Relaxed structures: Au(001) on Sc2Si2O7(110) (thortveitite structure)

The metal film is strained to fit the substrate, and the learned potential PET-MAD placed it. DFT then relaxed the substrate's upper half and the film's two nearest planes, with the rest of the film rigid.

The interface (48 Au, 56 O, 16 Sc and 16 Si atoms), relaxed in r2SCAN+rVV10:
136
Lattice="8.6351 5.2934 0 -1.4363 10.5868 0 0 0 28.9663" pbc="T T F"
O 0.089 0.569 5.5
O -0.63 5.862 5.5
O 4.047 5.862 5.5
O 3.329 11.156 5.5
O 1.782 2.841 5.71
O 1.063 8.134 5.71
O 5.74 8.134 5.71
O 5.022 13.427 5.71
Sc 2.635 4.608 6.15
Sc 7.312 4.608 6.15
Sc 1.917 9.902 6.15
Sc 6.594 9.902 6.15
Si 1.006 1.584 6.372
Si 0.288 6.877 6.372
Si 4.964 6.877 6.372
Si 4.246 12.171 6.372
O 1.374 5.864 7.137
O 6.051 5.864 7.137
O 0.656 11.158 7.137
O 5.332 11.158 7.137
O 0.073 2.179 7.575
O -0.645 7.473 7.575
O 4.031 7.473 7.575
O 3.313 12.766 7.575
O 3.24 4.307 8.031
O 2.522 9.6 8.031
O 7.199 9.6 8.031
O 6.481 14.894 8.031
Si 4.132 3.122 8.72
Si 3.414 8.415 8.72
Si 8.09 8.415 8.72
Si 7.372 13.709 8.72
Sc 1.808 5.521 9.165
Sc 6.485 5.521 9.165
Sc 1.09 10.814 9.165
Sc 5.766 10.814 9.165
O 3.183 2.132 9.595
O 0.653 3.803 9.593
O 5.33 3.803 9.593
O 2.465 7.425 9.595
O 7.141 7.425 9.595
O -0.065 9.096 9.593
O 4.612 9.096 9.593
O 6.423 12.719 9.595
O 5.094 6.278 10.549
O 1.134 0.985 10.588
O 0.427 6.27 10.565
O 4.373 11.564 10.563
O 2.905 4.651 10.752
O 7.585 4.661 10.764
O 2.183 9.948 10.755
O 6.859 9.955 10.762
Sc 1.782 2.901 11.096
Sc 1.059 8.195 11.11
Sc 5.732 8.195 11.091
Sc 5.023 13.485 11.074
Si -0.499 5.325 11.523
Si 4.168 5.338 11.511
Si -1.218 10.613 11.544
Si 3.448 10.622 11.526
O 0.37 4.158 12.266
O 5.058 4.192 12.259
O -0.325 9.461 12.276
O 4.324 9.463 12.271
O 3.607 6.421 12.566
O 2.889 11.69 12.601
O 7.61 11.704 12.597
O 8.294 6.352 12.658
O 2.243 2.59 13.12
O 1.551 7.913 13.139
O 6.21 7.885 13.105
O 5.487 13.173 13.069
Si 2.663 6.888 13.805
Si 7.317 6.898 13.832
Si 1.941 12.197 13.819
Si 6.618 12.197 13.786
Sc 5.735 3.851 14.127
Sc 1.034 3.851 14.17
Sc 0.321 9.15 14.206
Sc 4.997 9.152 14.165
O 1.941 5.593 14.429
O 5.903 10.907 14.427
O 6.572 5.637 14.513
O 1.239 10.922 14.508
O 2.85 13.197 14.714
O 7.464 13.205 14.721
O 3.598 7.802 14.761
O 8.197 7.888 14.767
Au 1.266 1.722 17.118
Au 2.386 4.317 17.077
Au -0.084 5.687 17.111
Au 6.162 5.655 17.083
Au 3.619 6.984 17.114
Au 1.101 8.328 17.083
Au 7.298 8.376 17.096
Au 4.834 9.685 17.12
Au 2.33 10.91 17.124
Au 6.048 12.333 17.148
Au 3.537 13.626 17.113
Au 7.292 14.999 17.115
Au 4.289 5.037 19.14
Au 3.105 2.383 19.176
Au 0.573 3.692 19.182
Au 1.785 6.347 19.173
Au 8.007 6.358 19.159
Au -0.73 7.67 19.195
Au 5.505 7.659 19.153
Au 2.98 8.976 19.198
Au 0.463 10.331 19.201
Au 6.702 10.321 19.191
Au 4.166 11.643 19.181
Au 5.375 14.297 19.168
Au 1.241 1.716 21.261
Au 4.958 3.039 21.261
Au 2.44 4.362 21.261
Au -0.078 5.686 21.261
Au 6.158 5.686 21.261
Au 3.64 7.009 21.261
Au 1.122 8.332 21.261
Au 7.358 8.332 21.261
Au 4.84 9.656 21.261
Au 2.322 10.979 21.261
Au 6.04 12.302 21.261
Au 7.239 14.949 21.261
Au 3.099 2.377 23.311
Au 0.582 3.701 23.311
Au 4.299 5.024 23.311
Au 1.781 6.347 23.311
Au 8.017 6.347 23.311
Au -0.736 7.671 23.311
Au 5.499 7.671 23.311
Au 2.981 8.994 23.311
Au 0.463 10.317 23.311
Au 6.699 10.318 23.311
Au 4.181 11.641 23.311
Au 5.381 14.287 23.311

The substrate's slab alone (56 O, 16 Sc and 16 Si atoms), relaxed in r2SCAN+rVV10:
88
Lattice="8.6351 5.2934 0 -1.4363 10.5868 0 0 0 28.9663" pbc="T T F"
O 0.089 0.569 5.5
O -0.63 5.862 5.5
O 4.047 5.862 5.5
O 3.329 11.156 5.5
O 1.782 2.841 5.71
O 1.063 8.134 5.71
O 5.74 8.134 5.71
O 5.022 13.427 5.71
Sc 2.635 4.608 6.15
Sc 7.312 4.608 6.15
Sc 1.917 9.902 6.15
Sc 6.594 9.902 6.15
Si 1.006 1.584 6.372
Si 0.288 6.877 6.372
Si 4.964 6.877 6.372
Si 4.246 12.171 6.372
O 1.374 5.864 7.137
O 6.051 5.864 7.137
O 0.656 11.158 7.137
O 5.332 11.158 7.137
O 0.073 2.179 7.575
O -0.645 7.473 7.575
O 4.031 7.473 7.575
O 3.313 12.766 7.575
O 3.24 4.307 8.031
O 2.522 9.6 8.031
O 7.199 9.6 8.031
O 6.481 14.894 8.031
Si 4.132 3.122 8.72
Si 3.414 8.415 8.72
Si 8.09 8.415 8.72
Si 7.372 13.709 8.72
Sc 1.808 5.521 9.165
Sc 6.485 5.521 9.165
Sc 1.09 10.814 9.165
Sc 5.766 10.814 9.165
O 3.183 2.132 9.595
O 0.653 3.803 9.593
O 5.33 3.803 9.593
O 2.465 7.425 9.595
O 7.141 7.425 9.595
O -0.065 9.096 9.593
O 4.612 9.096 9.593
O 6.423 12.719 9.595
O 1.124 0.99 10.573
O 0.406 6.284 10.573
O 5.083 6.284 10.573
O 4.365 11.577 10.573
O 2.898 4.669 10.755
O 7.575 4.669 10.755
O 2.18 9.962 10.755
O 6.857 9.962 10.755
Sc 1.794 2.895 11.09
Sc 1.076 8.189 11.09
Sc 5.753 8.189 11.09
Sc 5.034 13.482 11.09
Si -0.513 5.334 11.531
Si 4.163 5.334 11.531
Si -1.231 10.628 11.531
Si 3.445 10.628 11.531
O 0.379 4.152 12.224
O 5.056 4.152 12.224
O -0.339 9.446 12.224
O 4.338 9.446 12.224
O 3.627 6.341 12.667
O 8.303 6.341 12.667
O 2.908 11.635 12.667
O 7.585 11.635 12.667
O 2.264 2.578 13.106
O 1.546 7.872 13.106
O 6.222 7.872 13.106
O 5.504 13.165 13.106
Si 2.659 6.886 13.869
Si 7.335 6.886 13.869
Si 1.94 12.18 13.869
Si 6.617 12.18 13.869
Sc 1.017 3.853 14.092
Sc 5.694 3.853 14.092
Sc 0.299 9.147 14.092
Sc 4.975 9.147 14.092
O 1.906 5.607 14.514
O 6.583 5.607 14.514
O 1.188 10.9 14.514
O 5.865 10.9 14.514
O 4.269 2.618 14.755
O 3.55 7.911 14.755
O 8.227 7.911 14.755
O 7.509 13.204 14.755

The strained film alone (48 Au atoms), relaxed in r2SCAN+rVV10:
48
Lattice="8.6351 5.2934 0 -1.4363 10.5868 0 0 0 28.9663" pbc="T T F"
Au 1.211 1.693 16.85
Au 2.411 4.34 16.85
Au -0.107 5.663 16.85
Au 6.129 5.663 16.85
Au 3.611 6.986 16.85
Au 1.093 8.31 16.85
Au 7.329 8.31 16.85
Au 4.811 9.633 16.85
Au 2.293 10.957 16.85
Au 6.011 12.28 16.85
Au 3.493 13.603 16.85
Au 7.21 14.927 16.85
Au 3.072 2.357 18.917
Au 0.554 3.68 18.917
Au 4.272 5.003 18.917
Au 1.754 6.327 18.917
Au 7.989 6.327 18.917
Au -0.764 7.65 18.917
Au 5.472 7.65 18.917
Au 2.954 8.973 18.917
Au 0.436 10.297 18.917
Au 6.671 10.297 18.917
Au 4.154 11.62 18.917
Au 5.353 14.267 18.917
Au 1.218 1.7 20.997
Au 2.417 4.346 20.997
Au -0.1 5.67 20.997
Au 6.135 5.67 20.997
Au 3.617 6.993 20.997
Au 1.099 8.316 20.997
Au 7.335 8.316 20.997
Au 4.817 9.64 20.997
Au 2.299 10.963 20.997
Au 6.017 12.286 20.997
Au 3.499 13.61 20.997
Au 7.217 14.933 20.997
Au 3.077 2.361 23.048
Au 0.559 3.685 23.048
Au 4.276 5.008 23.048
Au 1.758 6.331 23.048
Au 7.994 6.331 23.048
Au -0.759 7.655 23.048
Au 5.476 7.655 23.048
Au 2.958 8.978 23.048
Au 0.44 10.301 23.048
Au 6.676 10.302 23.048
Au 4.158 11.625 23.048
Au 5.358 14.272 23.048
